Relaxed crystal structures

MnOs2O6 (P312), relaxed in r2SCAN+U:
{"group": "P312", "cell": {"a": 5.025, "c": 4.319}, "sites": [["Os", "1a", 0, 0, 0], ["Mn", "1d", "1/3", "2/3", 0.5], ["Os", "1f", "2/3", "1/3", 0.5], ["O", "6l", 0.3338, 0.016, 0.2499]]}

MnRe2O6 (C2/m), relaxed in r2SCAN+U:
{"group": "C2/m", "cell": {"a": 5.08, "b": 8.249, "c": 4.856, "beta": 91.99}, "sites": [["Mn", "2a", 0, 0, 0], ["Re", "4h", 0, 0.3571, 0.5], ["O", "4i", 0.345, 0, 0.7703], ["O", "8j", 0.1783, 0.1734, 0.2896]]}

MnCm2O4 (I4/mmm), relaxed in r2SCAN+U:
{"group": "I4/mmm", "cell": {"a": 4.051, "c": 11.924}, "sites": [["Mn", "2a", 0, 0, 0], ["Cm", "4e", 0, 0, 0.3503], ["O", "4c", 0, 0.5, 0], ["O", "4d", 0, 0.5, 0.25]]}
